Relaxed surfaces of Cu3N6Ce2Sr10O6 (C2/m)

Miller indices refer to the conventional cell with roughly a = 23.2 Å, b = 3.7 Å, c = 11.1 Å, beta = 99.2°. A slab's termination, or an adsorbate's site, needn't be the most stable one. Unless it was free, the lattice is the bulk crystal's, which may come from another functional.

A (100) slab with Sr6O6 beyond the crystal's formula (2 Ce, 3 Cu, 6 N, 12 O and 16 Sr atoms, net moment 0.9 μB), relaxed in r2SCAN:
39
Lattice="3.6837 0 0 0 11.0879 0 0 0 29.8735" pbc="T T F"
O 0 0.005 8.015
Sr 1.842 1.837 7.95
O 0 3.731 8.02
Sr 1.842 5.546 7.954
O 0 7.364 8.025
Sr 1.842 9.258 7.952
O 1.842 1.859 10.444
O 1.842 9.227 10.437
Sr 0 0.009 10.523
Sr 0 3.654 10.485
Sr 0 7.428 10.482
O 1.842 5.553 10.598
Sr 1.842 1.843 13.046
N 0 3.963 13.047
Ce 1.842 5.535 12.98
Sr 1.842 9.24 13.003
N 0 0.004 13.127
N 0 7.137 13.09
Cu 0 3.817 14.929
Cu 0 7.392 14.937
Cu 0 10.967 14.944
N 0 3.692 16.747
Sr 1.842 1.853 16.828
N 0 7.647 16.784
N 0 10.821 16.826
Sr 1.842 5.544 16.87
Ce 1.842 9.249 16.893
O 1.842 9.23 19.276
Sr 0 0.042 19.388
O 1.842 1.836 19.43
Sr 0 3.687 19.351
O 1.842 5.556 19.437
Sr 0 7.355 19.392
O 0 7.42 21.849
Sr 1.842 1.858 21.923
O 0 3.691 21.858
Sr 1.842 5.525 21.922
Sr 1.842 9.237 21.92
O 0 11.053 21.853

A (100) slab with N2Sr16O12 beyond the crystal's formula (4 Ce, 6 Cu, 14 N, 24 O and 36 Sr atoms, net moment 3.8 μB), relaxed in r2SCAN:
84
Lattice="3.6837 0 0 0 22.1758 0 0 0 34.81" pbc="T T F"
Sr 1.842 5.762 7.741
Sr 1.842 9.072 7.761
N 0 7.418 7.876
O 1.842 5.467 10.279
O 1.842 9.331 10.315
Sr 0 3.527 10.368
Sr 0 7.4 10.351
Sr 0 11.263 10.414
Sr 0 14.809 10.441
Sr 0 18.468 10.431
Sr 0 22.138 10.405
O 1.842 1.757 10.533
O 1.842 16.677 10.526
O 1.842 20.26 10.51
O 1.842 13.024 10.587
O 0 3.713 12.879
Sr 1.842 5.487 12.865
Sr 1.842 9.304 12.889
O 0 11.074 12.925
O 0 22.138 12.925
Sr 1.842 1.823 12.991
Sr 1.842 12.978 13.048
O 0 14.809 12.979
Sr 1.842 16.594 12.983
Sr 1.842 20.35 12.957
O 0 7.412 13.052
O 0 18.483 13.106
N 1.842 5.816 15.444
Ce 0 7.383 15.401
Sr 0 3.7 15.468
N 1.842 8.984 15.546
Sr 0 11.082 15.493
N 1.842 16.91 15.542
Ce 0 18.472 15.466
Sr 0 22.172 15.468
N 1.842 1.854 15.578
Sr 0 14.785 15.563
N 1.842 20.062 15.564
N 1.842 12.941 15.66
Cu 1.842 5.673 17.337
Cu 1.842 1.724 17.389
Cu 1.842 9.24 17.405
Cu 1.842 16.756 17.421
Cu 1.842 20.328 17.405
Cu 1.842 12.807 17.473
Sr 0 3.694 19.247
N 1.842 5.539 19.151
N 1.842 16.626 19.232
N 1.842 20.593 19.246
Ce 0 0.008 19.344
N 1.842 1.569 19.268
Sr 0 7.398 19.317
N 1.842 9.496 19.264
Sr 0 14.78 19.342
Sr 0 18.484 19.342
Ce 0 11.096 19.409
N 1.842 12.664 19.366
O 0 22.172 21.704
Sr 1.842 1.886 21.827
O 0 3.671 21.831
Sr 1.842 5.502 21.762
O 0 11.067 21.758
Sr 1.842 16.657 21.819
O 0 7.406 21.885
Sr 1.842 9.176 21.921
Sr 1.842 12.993 21.945
O 0 14.767 21.931
O 0 18.517 21.885
Sr 1.842 20.306 21.853
O 1.842 5.456 24.223
O 1.842 1.803 24.284
O 1.842 16.723 24.277
O 1.842 20.395 24.3
Sr 0 0.012 24.379
Sr 0 3.671 24.369
Sr 0 7.216 24.396
Sr 0 14.952 24.443
Sr 0 18.517 24.405
O 1.842 9.148 24.495
Sr 0 11.079 24.459
O 1.842 13.013 24.531
N 0 11.061 26.934
Sr 1.842 9.407 27.049
Sr 1.842 12.717 27.069

A (100) slab with Sr12O10 beyond the crystal's formula (4 Ce, 6 Cu, 12 N, 22 O and 32 Sr atoms, net moment 3.1 μB), relaxed in r2SCAN:
76
Lattice="3.6837 0 0 0 22.1758 0 0 0 29.8735" pbc="T T F"
Sr 1.842 8.867 7.841
Sr 1.842 13.291 7.798
Sr 1.842 16.817 7.949
Sr 1.842 1.793 8.014
Sr 1.842 5.358 8.01
O 0 7.236 8.021
O 0 14.929 7.952
O 0 18.524 8.043
Sr 1.842 20.411 7.982
O 0 0.012 8.094
O 0 3.661 8.117
O 1.842 9.184 10.298
O 1.842 12.977 10.262
O 1.842 1.846 10.529
Sr 0 7.356 10.52
Sr 0 11.092 10.473
Sr 0 14.805 10.459
O 1.842 16.678 10.549
Sr 0 18.563 10.518
O 1.842 20.337 10.48
Sr 0 0.01 10.602
Sr 0 3.612 10.594
O 1.842 5.507 10.631
Sr 1.842 9.234 12.96
N 0 11.095 12.973
Sr 1.842 12.945 12.973
N 0 15.024 12.976
Ce 1.842 16.635 12.968
Sr 1.842 1.834 13.134
Ce 1.842 5.534 13.053
N 0 7.164 13.08
N 0 18.239 13.087
Sr 1.842 20.328 13.057
N 0 0 13.196
N 0 3.936 13.174
Cu 0 10.986 14.821
Cu 0 7.392 14.937
Cu 0 14.895 14.861
Cu 0 18.48 14.937
Cu 0 22.064 15.012
Cu 0 3.798 15.053
N 0 10.848 16.7
Sr 1.842 12.95 16.739
N 0 14.784 16.677
N 0 7.62 16.793
Ce 1.842 9.25 16.82
Sr 1.842 16.632 16.816
N 0 18.72 16.787
Sr 1.842 1.839 16.901
N 0 3.689 16.9
Sr 1.842 5.549 16.914
Ce 1.842 20.325 16.906
N 0 21.935 16.898
O 1.842 9.277 19.243
Sr 0 11.172 19.279
O 1.842 12.938 19.344
Sr 0 14.774 19.272
O 1.842 20.282 19.324
Sr 0 3.691 19.401
Sr 0 7.428 19.354
O 1.842 16.623 19.393
Sr 0 18.397 19.355
Sr 0 22.154 19.415
O 1.842 1.806 19.611
O 1.842 5.6 19.575
O 0 11.123 21.757
O 0 14.772 21.78
O 0 18.435 21.831
O 0 7.548 21.853
Sr 1.842 9.426 21.863
Sr 1.842 12.991 21.86
Sr 1.842 16.549 21.891
Sr 1.842 20.143 21.924
O 0 22.031 21.921
Sr 1.842 5.917 22.033
Sr 1.842 1.493 22.075

A (100) slab (2 Ce, 3 Cu, 6 N, 6 O and 10 Sr atoms, net moment 0.9 μB), relaxed in r2SCAN:
27
Lattice="3.6837 0 0 0 11.0879 0 0 0 24.5131" pbc="T T F"
Sr 1.842 5.492 7.818
Sr 1.842 9.294 7.807
Sr 1.842 1.859 7.907
O 0 3.729 7.948
O 0 11.053 7.929
O 0 7.41 8.112
Ce 0 7.391 10.329
Sr 0 3.704 10.401
N 1.842 5.828 10.351
N 1.842 8.973 10.404
Sr 0 11.082 10.365
N 1.842 1.856 10.46
Cu 1.842 5.668 12.239
Cu 1.842 1.724 12.274
Cu 1.842 9.24 12.257
Sr 0 3.688 14.112
N 1.842 5.536 14.053
Sr 0 7.397 14.148
N 1.842 9.507 14.109
Ce 0 0.001 14.185
N 1.842 1.564 14.162
O 0 11.069 16.401
O 0 3.663 16.565
Sr 1.842 5.533 16.606
O 0 7.427 16.584
Sr 1.842 1.899 16.695
Sr 1.842 9.185 16.706

A (100) slab with Ce2Cu3N6Sr10O4 beyond the crystal's formula (8 Ce, 12 Cu, 24 N, 22 O and 40 Sr atoms, net moment 4.8 μB), relaxed in r2SCAN:
106
Lattice="3.6837 0 0 0 22.1758 0 0 0 35.9543" pbc="T T F"
Sr 1.842 8.916 7.78
Sr 1.842 13.309 7.837
Sr 1.842 16.77 7.833
Sr 1.842 20.421 7.836
Sr 1.842 5.356 7.916
O 0 14.95 7.927
Sr 1.842 1.815 7.96
O 0 3.661 7.985
O 0 22.146 7.97
O 0 7.295 8.06
O 0 18.558 8.149
N 1.842 9.007 10.294
Sr 0 11.093 10.33
N 1.842 12.975 10.315
N 1.842 5.763 10.398
Ce 0 7.347 10.392
Sr 0 14.857 10.42
N 1.842 16.945 10.367
Ce 0 18.527 10.385
N 1.842 20.087 10.438
Sr 0 22.168 10.419
N 1.842 1.834 10.501
Sr 0 3.662 10.471
Cu 1.842 9.235 12.182
Cu 1.842 12.837 12.165
Cu 1.842 1.73 12.32
Cu 1.842 5.636 12.291
Cu 1.842 16.773 12.255
Cu 1.842 20.342 12.297
N 1.842 9.469 14.039
N 1.842 12.688 14.045
N 1.842 5.537 14.112
Ce 0 11.08 14.13
Sr 0 14.784 14.117
N 1.842 16.634 14.067
N 1.842 20.58 14.142
Ce 0 0.02 14.238
N 1.842 1.605 14.205
Sr 0 3.692 14.188
Sr 0 7.394 14.181
Sr 0 18.5 14.189
O 0 11.074 16.504
O 0 0 16.599
Sr 1.842 12.946 16.646
Sr 1.842 16.621 16.624
Sr 1.842 1.886 16.747
Sr 1.842 5.543 16.667
O 0 7.398 16.736
Sr 1.842 9.221 16.683
O 0 14.774 16.667
O 0 18.474 16.718
Sr 1.842 20.313 16.72
O 0 3.714 16.766
O 1.842 9.233 19.218
O 1.842 12.918 19.188
Sr 0 14.746 19.207
Sr 0 18.495 19.234
O 1.842 20.334 19.236
Sr 0 0.011 19.33
O 1.842 1.857 19.288
Sr 0 3.686 19.308
Sr 0 7.411 19.271
Sr 0 11.088 19.288
O 1.842 16.632 19.355
O 1.842 5.558 19.45
N 0 15.027 21.75
Ce 1.842 16.612 21.716
Sr 1.842 1.848 21.837
Ce 1.842 5.552 21.824
Sr 1.842 9.238 21.773
N 0 11.095 21.842
Sr 1.842 12.939 21.766
N 0 18.227 21.813
Sr 1.842 20.308 21.765
N 0 3.944 21.909
N 0 7.162 21.915
N 0 22.173 21.887
Cu 0 14.902 23.634
Cu 0 10.996 23.663
Cu 0 18.466 23.658
Cu 0 22.034 23.699
Cu 0 3.795 23.789
Cu 0 7.397 23.772
Sr 1.842 1.775 25.534
Sr 1.842 12.97 25.484
N 0 14.798 25.453
Sr 1.842 16.64 25.536
N 0 18.72 25.516
N 0 3.656 25.64
Sr 1.842 5.539 25.625
Ce 1.842 9.285 25.563
N 0 10.869 25.556
Ce 1.842 20.281 25.569
N 0 21.863 25.587
N 0 7.625 25.661
O 1.842 20.25 27.805
O 1.842 9.337 27.894
O 1.842 1.682 28.028
Sr 0 11.276 28.038
O 1.842 12.971 27.969
Sr 0 14.817 27.994
O 1.842 16.661 27.984
Sr 0 3.323 28.117
Sr 0 18.387 28.118
Sr 0 22.038 28.122
Sr 0 7.716 28.174

A (100) slab with Sr4O2 beyond the crystal's formula (4 Ce, 6 Cu, 12 N, 14 O and 24 Sr atoms, net moment 1.7 μB), relaxed in r2SCAN:
60
Lattice="3.6837 0 0 0 22.1758 0 0 0 29.8735" pbc="T T F"
Sr 1.842 1.656 7.833
Sr 1.842 20.429 7.871
O 0 22.131 7.948
O 1.842 1.899 10.242
O 1.842 20.239 10.286
Sr 0 3.85 10.42
Sr 0 7.505 10.512
Sr 0 18.308 10.504
Sr 0 22.171 10.496
O 1.842 9.248 10.645
Sr 0 14.69 10.603
Sr 0 11.113 10.661
O 1.842 12.953 10.712
O 1.842 5.635 10.783
O 1.842 16.562 10.886
Sr 1.842 1.874 12.934
N 0 3.932 12.937
Sr 1.842 20.298 12.94
N 0 0.003 13.003
Ce 1.842 5.561 13.01
N 0 7.149 13.084
Sr 1.842 9.243 13.091
Ce 1.842 16.606 13.118
N 0 18.247 13.07
N 0 11.092 13.222
Sr 1.842 12.933 13.179
N 0 15.037 13.157
Cu 0 3.788 14.834
Cu 0 22.075 14.829
Cu 0 7.392 14.937
Cu 0 18.48 14.937
Cu 0 10.996 15.04
Cu 0 14.885 15.044
Sr 1.842 1.851 16.695
N 0 3.692 16.652
N 0 21.922 16.716
Sr 1.842 5.541 16.782
N 0 7.635 16.79
N 0 18.712 16.803
Ce 1.842 20.354 16.756
Ce 1.842 9.222 16.863
N 0 10.852 16.937
Sr 1.842 12.91 16.939
N 0 14.781 16.87
Sr 1.842 16.661 16.934
O 1.842 20.397 18.987
O 1.842 9.148 19.091
O 1.842 1.831 19.161
Sr 0 3.671 19.212
O 1.842 5.536 19.229
Sr 0 0.093 19.27
Sr 0 7.279 19.362
Sr 0 14.788 19.377
Sr 0 18.652 19.369
Sr 0 10.934 19.453
O 1.842 12.885 19.632
O 1.842 16.721 19.587
O 0 14.828 21.925
Sr 1.842 13.128 22.04
Sr 1.842 16.531 22.002
